Relaxed structures: Fm-3m TiC(100) on C2/c Y2MoO6(110)

11 cells of TiC(100) on 2 of Y2MoO6(110), with [012] along [1-10]; the film is strained by +1.8% and −3.3% in the plane and +0.6% along its normal. The learned potential PET-MAD placed the film on the substrate, for up to three pairs of terminations. DFT then relaxed up to 6 Å on each side of the interface, with the rest of the substrate held and the rest of the film rigid, and the same atoms of each slab alone.

The interface (66 C, 24 Mo, 144 O, 66 Ti and 48 Y atoms), relaxed in r2SCAN+rVV10:
348
Lattice="-2.5527 9.4926 0 -10.6698 0 0 0 0 53.76" pbc="T T F"
O -6.067 0.042 6.543
O -0.732 0.042 6.543
O -10.914 8.563 7.815
O -5.58 8.563 7.815
Mo -7.014 0.222 7.925
Mo -1.679 0.222 7.925
O -7.517 1.96 8.059
O -2.182 1.96 8.059
O -10.192 2.306 8.663
O -4.857 2.306 8.663
Y -6.689 3.81 8.993
Y -1.354 3.81 8.993
O -7.589 5.721 9.254
O -2.254 5.721 9.254
O -8.549 9.162 9.351
O -3.214 9.162 9.351
Y -12.099 7.723 9.581
Y -6.764 7.723 9.581
O -8.583 0.474 10.212
O -3.248 0.474 10.212
Mo -9.449 2.05 10.214
Mo -4.114 2.05 10.214
O -8.092 3.228 10.594
O -2.757 3.228 10.594
O -10.619 3.982 10.609
O -5.284 3.982 10.609
O -10.531 7.279 11.035
O -5.196 7.279 11.035
Y -9.062 5.585 11.152
Y -3.727 5.585 11.152
O -10.664 1.558 11.464
O -5.329 1.558 11.464
O -7.875 7.543 11.528
O -2.541 7.543 11.528
Y -9.337 9.137 11.623
Y -4.002 9.137 11.623
Y -6.271 3.428 12.617
Y -0.936 3.428 12.617
O -7.791 1.56 12.717
O -2.456 1.56 12.717
O -7.716 5.009 12.792
O -2.381 5.009 12.792
O -10.375 5.25 13.099
O -5.04 5.25 13.099
Y -11.772 6.965 13.092
Y -6.437 6.965 13.092
O -10.375 8.705 13.585
O -5.04 8.705 13.585
O -12.954 9.393 13.681
O -7.62 9.393 13.681
Mo -9.002 1.016 13.953
Mo -3.667 1.016 13.953
O -9.817 2.619 14.037
O -4.483 2.619 14.037
Y -8.94 4.89 14.674
Y -3.605 4.89 14.674
O -7.15 3.265 14.948
O -1.815 3.265 14.948
O -7.838 6.862 14.892
O -2.503 6.862 14.892
Y -9.107 8.601 15.391
Y -3.772 8.601 15.391
O -8.361 0.779 15.607
O -3.026 0.779 15.607
O -10.594 6.725 15.573
O -5.259 6.725 15.573
O -5.693 1.174 16.165
O -0.358 1.174 16.165
O -10.443 4.162 16.383
O -5.108 4.162 16.383
Mo -6.335 2.814 16.488
Mo -1 2.814 16.488
Mo -11.993 6.612 16.716
Mo -6.658 6.612 16.716
O -7.885 5.264 16.821
O -2.55 5.264 16.821
O -12.634 8.252 17.039
O -7.3 8.252 17.039
O -7.734 2.701 17.631
O -2.399 2.701 17.631
O -9.967 8.647 17.596
O -4.632 8.647 17.596
Y -9.221 0.825 17.812
Y -3.886 0.825 17.812
O -10.489 2.564 18.312
O -5.155 2.564 18.312
O -11.178 6.161 18.256
O -5.843 6.161 18.256
Y -9.387 4.536 18.53
Y -4.053 4.536 18.53
O -8.51 6.807 19.167
O -3.176 6.807 19.167
Mo -9.325 8.409 19.251
Mo -3.991 8.409 19.251
O -5.373 0.032 19.522
O -0.039 0.032 19.522
O -7.953 0.72 19.619
O -2.618 0.72 19.619
Y -6.554 2.458 20.116
Y -1.219 2.458 20.116
O -7.936 4.183 20.096
O -2.601 4.183 20.096
O -10.604 4.416 20.424
O -5.269 4.416 20.424
O -10.553 7.864 20.488
O -5.218 7.864 20.488
Y -12.055 6.01 20.609
Y -6.72 6.01 20.609
Y -9.055 0.274 21.552
Y -3.72 0.274 21.552
O -10.506 1.868 21.737
O -5.171 1.868 21.737
O -7.775 7.912 21.673
O -2.44 7.912 21.673
Y -9.221 3.826 22.045
Y -3.886 3.826 22.045
O -7.839 2.1 22.065
O -2.504 2.1 22.065
O -7.822 5.563 22.542
O -2.487 5.563 22.542
O -10.402 6.251 22.639
O -5.067 6.251 22.639
Mo -9.002 7.367 22.91
Mo -3.667 7.367 22.91
O -9.817 8.97 22.994
O -4.483 8.97 22.994
Y -6.388 1.748 23.631
Y -1.053 1.748 23.631
O -10.62 3.72 23.849
O -5.286 3.72 23.849
O -9.932 0.123 23.905
O -4.597 0.123 23.905
Y -11.889 5.459 24.349
Y -6.554 5.459 24.349
O -8.041 3.583 24.531
O -2.706 3.583 24.531
O -8.361 7.129 24.565
O -3.026 7.129 24.565
O -11.028 7.525 25.122
O -5.693 7.525 25.122
O -7.89 1.02 25.34
O -2.555 1.02 25.34
Mo -11.67 9.164 25.445
Mo -6.335 9.164 25.445
Mo -9.44 3.47 25.673
Mo -4.105 3.47 25.673
O -10.668 2.122 25.778
O -5.333 2.122 25.778
O -10.082 5.11 25.996
O -4.747 5.11 25.996
O -7.414 5.505 26.554
O -2.079 5.505 26.554
O -13.069 9.051 26.588
O -7.734 9.051 26.588
Y -9.221 7.175 26.77
Y -3.886 7.175 26.77
O -8.625 3.019 27.213
O -3.29 3.019 27.213
O -10.489 8.915 27.269
O -5.155 8.915 27.269
Y -6.835 1.394 27.487
Y -1.5 1.394 27.487
O -11.293 3.665 28.124
O -5.958 3.665 28.124
Mo -6.773 5.267 28.208
Mo -1.438 5.267 28.208
O -10.708 6.383 28.48
O -5.373 6.383 28.48
O -7.953 7.071 28.576
O -2.618 7.071 28.576
O -10.741 1.03 29.073
O -5.408 1.048 29.1
Y -11.898 8.827 29.075
Y -6.564 8.816 29.108
O -8.048 1.315 29.412
O -2.714 1.256 29.379
O -8.056 4.701 29.363
O -2.653 4.729 29.444
Y -4.169 2.828 29.567
Y -9.535 2.857 29.554
O -5.301 4.63 30.447
Y -9.028 6.609 30.441
Y -3.705 6.625 30.528
O -10.458 8.284 30.627
O -10.481 4.708 30.669
O -5.141 8.249 30.701
Y -1.384 0.681 31.035
Y -6.712 0.747 31.081
O -7.81 8.511 31.112
O -2.495 8.46 31.141
O -2.473 3.137 31.537
O -10.543 2.326 31.564
O -5.125 2.386 31.665
O -7.62 3.14 31.83
O -7.303 5.72 31.815
Mo -11.747 4.256 31.893
Mo -6.221 4.325 31.953
O -1.872 5.86 31.955
O -4.9 6.065 32.415
O -9.654 6.539 32.546
Y -11.504 8.019 32.513
Y -6.3 8.072 32.618
O -8.313 0.589 32.866
O -2.9 0.605 32.887
Y -9.219 2.495 33.265
Y -3.685 2.509 33.293
O -11.28 3.821 33.517
O -5.488 3.967 33.697
Mo -8.948 6.5 34.247
O -8.286 8.268 34.208
O -8.903 4.598 34.302
O -3.075 4.978 34.26
Mo -4.685 5.841 34.342
O -4.339 7.623 34.333
O -6.731 6.243 34.395
O -10.804 6.981 34.488
C -9.592 2.178 36.193
Ti -8.409 8.719 36.217
C -5.487 1.34 36.281
C -3.058 2.989 36.296
Ti -9.203 4.293 36.282
Ti -2.626 5.138 36.296
C -4.741 5.624 36.344
C -8.853 6.506 36.331
Ti -4.305 7.904 36.348
C -1.367 0.488 36.359
Ti -0.987 2.608 36.433
Ti -5.147 3.411 36.441
C -7.153 3.865 36.421
C -11.298 4.729 36.391
Ti -6.775 6.084 36.364
Ti -10.943 6.965 36.367
C -2.262 7.426 36.399
C -6.366 8.314 36.416
C -10.494 9.145 36.397
Ti -9.981 0.048 36.472
Ti -3.425 0.896 36.482
Ti -7.546 1.735 36.479
C -9.997 0.043 38.542
C -3.443 0.9 38.543
C -7.556 1.754 38.537
C -0.991 2.616 38.518
C -5.107 3.477 38.521
Ti -7.183 3.92 38.548
C -9.224 4.345 38.526
Ti -11.274 4.774 38.531
C -2.676 5.201 38.508
Ti -4.719 5.647 38.547
C -6.786 6.082 38.527
Ti -8.85 6.509 38.533
Ti -2.284 7.352 38.54
C -4.331 7.786 38.535
Ti -6.396 8.222 38.53
C -8.444 8.658 38.527
Ti -1.377 0.47 38.583
Ti -5.499 1.307 38.589
Ti -9.61 2.199 38.59
Ti -3.061 3.055 38.559
C -10.885 6.932 38.559
Ti -10.479 9.08 38.554
Ti -9.997 0.023 40.715
C -1.389 0.46 40.704
Ti -3.441 0.889 40.719
C -5.5 1.325 40.697
Ti -7.555 1.755 40.723
C -9.611 2.19 40.694
Ti -1.001 2.627 40.719
C -3.053 3.054 40.699
Ti -5.116 3.487 40.712
C -7.166 3.918 40.71
Ti -9.223 4.354 40.709
C -11.283 4.776 40.706
Ti -2.667 5.206 40.707
C -4.725 5.638 40.703
Ti -6.779 6.072 40.71
C -8.832 6.501 40.709
Ti -10.891 6.928 40.71
C -2.275 7.363 40.709
Ti -4.333 7.789 40.707
C -6.387 8.228 40.714
Ti -8.44 8.647 40.708
C -10.499 9.092 40.713
C -10.002 0.029 42.886
Ti -1.389 0.462 42.877
C -3.445 0.892 42.886
Ti -5.501 1.324 42.877
C -7.556 1.755 42.886
Ti -9.613 2.187 42.877
C -0.999 2.618 42.886
Ti -3.055 3.05 42.877
C -5.111 3.481 42.886
Ti -7.167 3.913 42.877
C -9.223 4.344 42.886
Ti -11.279 4.776 42.877
C -2.665 5.207 42.886
Ti -4.721 5.639 42.877
C -6.777 6.07 42.886
Ti -8.833 6.502 42.877
C -10.889 6.933 42.886
Ti -2.275 7.365 42.877
C -4.331 7.796 42.886
Ti -6.387 8.228 42.877
C -8.443 8.659 42.886
Ti -10.499 9.091 42.877
Ti -10.004 0.03 45.029
C -1.39 0.46 45.047
Ti -3.446 0.893 45.029
C -5.502 1.323 45.047
Ti -7.558 1.756 45.029
C -9.614 2.186 45.047
Ti -1 2.619 45.029
C -3.056 3.049 45.047
Ti -5.112 3.482 45.029
C -7.168 3.912 45.047
Ti -9.224 4.345 45.029
C -11.28 4.775 45.047
Ti -2.666 5.208 45.029
C -4.722 5.638 45.047
Ti -6.778 6.071 45.029
C -8.834 6.501 45.047
Ti -10.89 6.934 45.029
C -2.276 7.364 45.047
Ti -4.332 7.797 45.029
C -6.388 8.227 45.047
Ti -8.444 8.66 45.029
C -10.5 9.089 45.047
Ti -1.389 0.46 47.128
Ti -5.501 1.323 47.128
Ti -9.613 2.186 47.128
Ti -3.056 3.049 47.128
Ti -7.168 3.911 47.128
Ti -11.28 4.774 47.128
Ti -4.722 5.637 47.128
Ti -8.834 6.5 47.128
Ti -2.276 7.363 47.128
Ti -6.388 8.226 47.128
Ti -10.5 9.089 47.128
C -10.003 0.03 47.232
C -3.445 0.893 47.232
C -7.557 1.755 47.232
C -0.999 2.619 47.232
C -5.111 3.481 47.232
C -9.223 4.344 47.232
C -2.666 5.207 47.232
C -6.778 6.07 47.232
C -10.889 6.933 47.232
C -4.332 7.796 47.232
C -8.444 8.659 47.232

The strained slab of Fm-3m TiC(100) alone (66 C and 66 Ti atoms), relaxed in r2SCAN+rVV10:
132
Lattice="-2.5527 9.4926 0 -10.6698 0 0 0 0 24" pbc="T T F"
C -1.354 0.482 6.549
C -5.466 1.345 6.549
C -9.578 2.208 6.549
C -3.021 3.071 6.549
C -7.133 3.934 6.549
C -11.244 4.797 6.549
C -4.687 5.66 6.549
C -8.799 6.523 6.549
C -2.241 7.386 6.549
C -6.353 8.249 6.549
C -10.465 9.112 6.549
Ti -9.968 0.05 6.656
Ti -3.411 0.913 6.656
Ti -7.522 1.776 6.656
Ti -0.965 2.639 6.656
Ti -5.077 3.502 6.656
Ti -9.189 4.365 6.656
Ti -2.631 5.228 6.656
Ti -6.743 6.09 6.656
Ti -10.855 6.954 6.656
Ti -4.297 7.816 6.656
Ti -8.409 8.679 6.656
C -9.968 0.05 8.736
C -3.41 0.913 8.736
C -7.522 1.776 8.736
C -0.965 2.639 8.736
C -5.077 3.502 8.736
C -9.188 4.365 8.736
C -2.631 5.228 8.736
C -6.743 6.091 8.736
C -10.855 6.954 8.736
C -4.297 7.817 8.736
C -8.409 8.68 8.736
Ti -1.354 0.482 8.772
Ti -5.466 1.345 8.772
Ti -9.578 2.208 8.772
Ti -3.021 3.071 8.772
Ti -7.133 3.933 8.772
Ti -11.245 4.796 8.772
Ti -4.687 5.659 8.772
Ti -8.799 6.522 8.772
Ti -2.241 7.385 8.772
Ti -6.353 8.248 8.772
Ti -10.465 9.111 8.772
Ti -9.968 0.05 10.923
C -1.354 0.481 10.905
Ti -3.41 0.913 10.923
C -5.466 1.344 10.905
Ti -7.522 1.776 10.923
C -9.578 2.208 10.905
Ti -0.965 2.639 10.923
C -3.02 3.071 10.905
Ti -5.077 3.502 10.923
C -7.132 3.933 10.905
Ti -9.188 4.365 10.923
C -11.244 4.796 10.905
Ti -2.631 5.228 10.923
C -4.687 5.659 10.905
Ti -6.742 6.091 10.923
C -8.799 6.522 10.905
Ti -10.855 6.954 10.923
C -2.241 7.385 10.905
Ti -4.297 7.817 10.923
C -6.353 8.248 10.905
Ti -8.409 8.68 10.923
C -10.465 9.111 10.905
C -9.968 0.05 13.09
Ti -1.354 0.482 13.081
C -3.41 0.913 13.09
Ti -5.466 1.345 13.081
C -7.522 1.776 13.09
Ti -9.578 2.208 13.081
C -0.964 2.639 13.09
Ti -3.02 3.071 13.081
C -5.076 3.502 13.09
Ti -7.132 3.934 13.081
C -9.188 4.365 13.09
Ti -11.244 4.797 13.081
C -2.63 5.228 13.09
Ti -4.687 5.66 13.081
C -6.742 6.091 13.09
Ti -8.799 6.523 13.081
C -10.854 6.954 13.09
Ti -2.241 7.386 13.081
C -4.296 7.816 13.09
Ti -6.353 8.248 13.081
C -8.408 8.68 13.09
Ti -10.465 9.111 13.081
Ti -9.969 0.051 15.233
Ti -3.411 0.913 15.233
Ti -7.523 1.776 15.233
Ti -0.965 2.639 15.233
Ti -5.077 3.502 15.233
Ti -9.189 4.365 15.233
Ti -2.631 5.228 15.233
Ti -6.744 6.091 15.233
Ti -10.855 6.954 15.233
Ti -4.298 7.817 15.233
Ti -8.41 8.68 15.233
C -1.355 0.48 15.252
C -5.467 1.343 15.252
C -9.579 2.206 15.252
C -3.021 3.069 15.252
C -7.133 3.932 15.252
C -11.245 4.795 15.252
C -4.687 5.658 15.252
C -8.799 6.521 15.252
C -2.241 7.384 15.252
C -6.354 8.247 15.252
C -10.466 9.11 15.252
Ti -1.355 0.48 17.332
Ti -5.467 1.343 17.332
Ti -9.579 2.206 17.332
Ti -3.021 3.069 17.332
Ti -7.133 3.932 17.332
Ti -11.245 4.795 17.332
Ti -4.687 5.658 17.332
Ti -8.799 6.521 17.332
Ti -2.241 7.384 17.332
Ti -6.353 8.247 17.332
Ti -10.465 9.11 17.332
C -9.968 0.05 17.436
C -3.41 0.913 17.436
C -7.522 1.776 17.436
C -0.965 2.639 17.436
C -5.077 3.502 17.436
C -9.189 4.365 17.436
C -2.631 5.228 17.436
C -6.743 6.091 17.436
C -10.855 6.954 17.436
C -4.297 7.817 17.436
C -8.409 8.68 17.436

The interface (66 C, 24 Mo, 144 O, 66 Ti and 48 Y atoms), relaxed in r2SCAN+rVV10:
348
Lattice="-2.5527 9.4926 0 -10.6698 0 0 0 0 56" pbc="T T F"
O -9.568 6.336 6.566
O -4.233 6.336 6.566
O -7.689 4.638 7.697
O -2.354 4.638 7.697
Mo -8.709 6.09 7.995
Mo -3.374 6.09 7.995
O -7.83 7.618 8.306
O -2.495 7.618 8.306
O -10.105 2.145 9.149
O -4.77 2.145 9.149
O -10.12 5.852 9.233
O -4.786 5.852 9.233
Y -11.619 4.056 9.375
Y -6.284 4.056 9.375
O -7.418 5.647 10.149
O -2.083 5.647 10.149
Y -11.776 7.567 10.119
Y -6.441 7.567 10.119
O -8.43 0.332 10.55
O -3.095 0.332 10.55
Mo -9.295 1.951 10.681
Mo -3.96 1.951 10.681
O -7.794 2.977 10.807
O -2.459 2.977 10.807
O -10.331 3.776 11.21
O -4.996 3.776 11.21
Y -9.046 5.587 11.632
Y -3.711 5.587 11.632
O -10.391 7.307 11.74
O -5.056 7.307 11.74
O -10.506 1.38 11.943
O -5.171 1.38 11.943
O -7.74 7.685 11.901
O -2.405 7.685 11.901
Y -9.283 9.163 12.247
Y -3.948 9.163 12.247
Y -11.559 3.4 13.062
Y -6.224 3.4 13.062
O -7.796 1.577 13.208
O -2.461 1.577 13.208
O -7.7 4.988 13.268
O -2.365 4.988 13.268
O -10.386 5.224 13.624
O -5.051 5.224 13.624
Y -11.762 6.944 13.592
Y -6.427 6.944 13.592
O -10.375 8.705 14.098
O -5.04 8.705 14.098
O -12.954 9.393 14.194
O -7.62 9.393 14.194
Mo -9.002 1.016 14.466
Mo -3.667 1.016 14.466
O -9.817 2.619 14.55
O -4.483 2.619 14.55
Y -8.94 4.89 15.187
Y -3.605 4.89 15.187
O -7.838 6.862 15.405
O -2.503 6.862 15.405
O -7.15 3.265 15.461
O -1.815 3.265 15.461
Y -9.107 8.601 15.904
Y -3.772 8.601 15.904
O -8.361 0.779 16.12
O -3.026 0.779 16.12
O -10.594 6.725 16.086
O -5.259 6.725 16.086
O -5.693 1.174 16.678
O -0.358 1.174 16.678
O -10.443 4.162 16.896
O -5.108 4.162 16.896
Mo -6.335 2.814 17.001
Mo -1 2.814 17.001
Mo -11.993 6.612 17.229
Mo -6.658 6.612 17.229
O -7.885 5.264 17.334
O -2.55 5.264 17.334
O -12.634 8.252 17.552
O -7.3 8.252 17.552
O -7.734 2.701 18.143
O -2.399 2.701 18.143
O -9.967 8.647 18.109
O -4.632 8.647 18.109
Y -9.221 0.825 18.325
Y -3.886 0.825 18.325
O -10.489 2.564 18.825
O -5.155 2.564 18.825
O -11.178 6.161 18.768
O -5.843 6.161 18.768
Y -9.387 4.536 19.043
Y -4.053 4.536 19.043
O -8.51 6.807 19.68
O -3.176 6.807 19.68
Mo -9.325 8.409 19.764
Mo -3.991 8.409 19.764
O -5.373 0.032 20.035
O -0.039 0.032 20.035
O -7.953 0.72 20.132
O -2.618 0.72 20.132
Y -6.554 2.458 20.629
Y -1.219 2.458 20.629
O -7.936 4.183 20.609
O -2.601 4.183 20.609
O -10.604 4.416 20.937
O -5.269 4.416 20.937
O -10.553 7.864 21.001
O -5.218 7.864 21.001
Y -12.055 6.01 21.122
Y -6.72 6.01 21.122
Y -9.055 0.274 22.065
Y -3.72 0.274 22.065
O -7.775 7.912 22.186
O -2.44 7.912 22.186
O -10.506 1.868 22.25
O -5.171 1.868 22.25
O -7.839 2.1 22.578
O -2.504 2.1 22.578
Y -9.221 3.826 22.558
Y -3.886 3.826 22.558
O -7.822 5.563 23.055
O -2.487 5.563 23.055
O -10.402 6.251 23.152
O -5.067 6.251 23.152
Mo -9.002 7.367 23.423
Mo -3.667 7.367 23.423
O -9.817 8.97 23.507
O -4.483 8.97 23.507
Y -6.388 1.748 24.144
Y -1.053 1.748 24.144
O -9.932 0.123 24.418
O -4.597 0.123 24.418
O -10.62 3.72 24.362
O -5.286 3.72 24.362
Y -11.889 5.459 24.862
Y -6.554 5.459 24.862
O -8.041 3.583 25.044
O -2.706 3.583 25.044
O -8.361 7.129 25.078
O -3.026 7.129 25.078
O -11.028 7.525 25.635
O -5.693 7.525 25.635
O -7.89 1.02 25.853
O -2.555 1.02 25.853
Mo -11.67 9.164 25.958
Mo -6.335 9.164 25.958
Mo -9.44 3.47 26.186
Mo -4.105 3.47 26.186
O -10.668 2.122 26.291
O -5.333 2.122 26.291
O -10.082 5.11 26.509
O -4.747 5.11 26.509
O -7.414 5.505 27.067
O -2.079 5.505 27.067
O -13.069 9.051 27.101
O -7.734 9.051 27.101
Y -9.221 7.175 27.283
Y -3.886 7.175 27.283
O -8.625 3.019 27.726
O -3.29 3.019 27.726
O -10.489 8.915 27.782
O -5.155 8.915 27.782
Y -6.835 1.394 28
Y -1.5 1.394 28
O -11.293 3.665 28.637
O -5.958 3.665 28.637
Mo -6.773 5.267 28.721
Mo -1.438 5.267 28.721
O -10.708 6.383 28.993
O -5.373 6.383 28.993
O -7.953 7.071 29.089
O -2.618 7.071 29.089
Y -6.574 8.832 29.549
O -10.733 1.035 29.578
O -5.396 1.063 29.568
Y -11.889 8.816 29.59
O -8.088 1.289 29.934
O -2.748 1.308 29.927
O -7.982 4.695 29.996
O -2.639 4.706 30.008
Y -9.555 2.891 30.093
Y -4.219 2.909 30.078
Y -9.045 6.593 30.91
Y -3.696 6.609 30.93
O -10.567 4.865 31.261
O -5.229 4.897 31.261
O -10.581 8.093 31.322
O -5.237 8.123 31.252
O -7.941 8.462 31.392
Y -6.705 0.707 31.535
Y -1.376 0.693 31.521
O -2.578 8.458 31.493
O -10.731 2.47 32.002
O -5.394 2.504 31.975
O -7.928 3.259 32.419
O -2.591 3.273 32.445
Mo -11.768 4.311 32.531
Mo -6.442 4.312 32.51
O -7.323 5.929 32.626
O -1.947 5.932 32.675
Y -6.564 8.173 32.982
O -2.919 0.601 33.141
Y -11.855 8.178 33.089
O -8.257 0.601 33.166
O -5.622 0.437 33.811
Y -9.467 2.234 33.829
Y -4.127 2.232 33.82
O -0.284 0.413 34.011
O -5.623 4.118 34.041
O -10.94 4.114 34.06
O -5.184 8.019 34.726
Mo -1.828 0.098 35.038
O -10.443 8.199 34.972
Mo -7.022 0.26 35.062
O -7.997 1.702 35.506
O -2.81 1.523 35.563
O -5.965 0.104 36.433
O -3.652 9.142 36.539
Ti -5.524 0.186 38.52
C -5.13 2.37 38.513
C -9.241 3.222 38.539
C -2.681 4.087 38.532
C -6.796 4.945 38.539
C -10.907 5.806 38.546
C -4.345 6.663 38.531
C -6.017 9.252 38.53
C -7.6 0.635 38.592
C -1.007 1.535 38.576
Ti -3.071 1.933 38.604
Ti -7.192 2.792 38.64
Ti -4.74 4.513 38.647
Ti -6.402 7.091 38.643
C -8.462 7.505 38.551
C -12.544 8.383 38.582
Ti -3.944 8.82 38.554
Ti -9.62 1.066 38.67
Ti -11.295 3.649 38.659
Ti -8.851 5.376 38.655
Ti -2.287 6.229 38.657
Ti -10.523 7.951 38.665
C -5.516 0.196 40.722
C -9.632 1.061 40.739
C -3.075 1.919 40.709
Ti -5.125 2.341 40.745
C -7.18 2.786 40.723
C -11.296 3.652 40.736
C -4.738 4.51 40.724
C -8.849 5.371 40.733
C -2.294 6.235 40.732
C -6.402 7.103 40.721
C -10.511 7.96 40.737
C -3.958 8.827 40.735
Ti -6.015 9.261 40.731
Ti -7.559 0.626 40.755
Ti -1.02 1.483 40.752
Ti -9.238 3.22 40.774
Ti -2.685 4.077 40.765
Ti -6.792 4.941 40.766
Ti -10.905 5.802 40.775
Ti -4.348 6.677 40.76
Ti -8.457 7.542 40.756
Ti -12.582 8.395 40.761
Ti -5.514 0.196 42.904
C -7.573 0.628 42.903
Ti -9.627 1.058 42.912
C -1.018 1.492 42.902
Ti -3.072 1.919 42.909
C -5.127 2.353 42.893
Ti -7.181 2.783 42.913
C -9.239 3.215 42.899
Ti -11.297 3.644 42.913
C -2.683 4.078 42.895
Ti -4.738 4.509 42.91
C -6.792 4.943 42.896
Ti -8.847 5.377 42.914
C -10.905 5.807 42.901
Ti -2.293 6.237 42.916
C -4.348 6.669 42.897
Ti -6.403 7.103 42.911
C -8.457 7.531 42.899
Ti -10.517 7.964 42.913
C -12.571 8.395 42.903
Ti -3.961 8.829 42.906
C -6.014 9.258 42.896
C -5.517 0.196 45.082
Ti -7.573 0.628 45.073
C -9.629 1.059 45.082
Ti -1.015 1.491 45.073
C -3.071 1.922 45.082
Ti -5.127 2.354 45.073
C -7.183 2.785 45.082
Ti -9.239 3.217 45.073
C -11.295 3.648 45.082
Ti -2.682 4.08 45.073
C -4.737 4.511 45.082
Ti -6.793 4.943 45.073
C -8.849 5.374 45.082
Ti -10.905 5.806 45.073
C -2.291 6.237 45.082
Ti -4.348 6.669 45.073
C -6.403 7.099 45.082
Ti -8.46 7.532 45.073
C -10.515 7.963 45.082
Ti -12.572 8.395 45.073
C -3.957 8.825 45.082
Ti -6.014 9.258 45.073
Ti -5.518 0.196 47.225
C -7.574 0.626 47.243
Ti -9.63 1.06 47.225
C -1.016 1.489 47.243
Ti -3.072 1.922 47.225
C -5.128 2.352 47.243
Ti -7.184 2.785 47.225
C -9.24 3.215 47.243
Ti -11.296 3.648 47.225
C -2.682 4.078 47.243
Ti -4.738 4.511 47.225
C -6.794 4.941 47.243
Ti -8.85 5.374 47.225
C -10.906 5.804 47.243
Ti -2.293 6.237 47.225
C -4.348 6.667 47.243
Ti -6.405 7.1 47.225
C -8.46 7.53 47.243
Ti -10.517 7.963 47.225
C -12.572 8.393 47.243
Ti -3.959 8.826 47.225
C -6.015 9.256 47.243
Ti -7.574 0.626 49.324
Ti -1.016 1.489 49.324
Ti -5.128 2.352 49.324
Ti -9.24 3.215 49.324
Ti -2.682 4.078 49.324
Ti -6.794 4.941 49.324
Ti -10.906 5.804 49.324
Ti -4.348 6.667 49.324
Ti -8.46 7.53 49.324
Ti -12.572 8.393 49.324
Ti -6.014 9.256 49.324
C -5.517 0.196 49.428
C -9.629 1.059 49.428
C -3.072 1.922 49.428
C -7.184 2.785 49.428
C -11.296 3.648 49.428
C -4.738 4.511 49.428
C -8.85 5.374 49.428
C -2.292 6.237 49.428
C -6.404 7.1 49.428
C -10.516 7.963 49.428
C -3.958 8.826 49.428
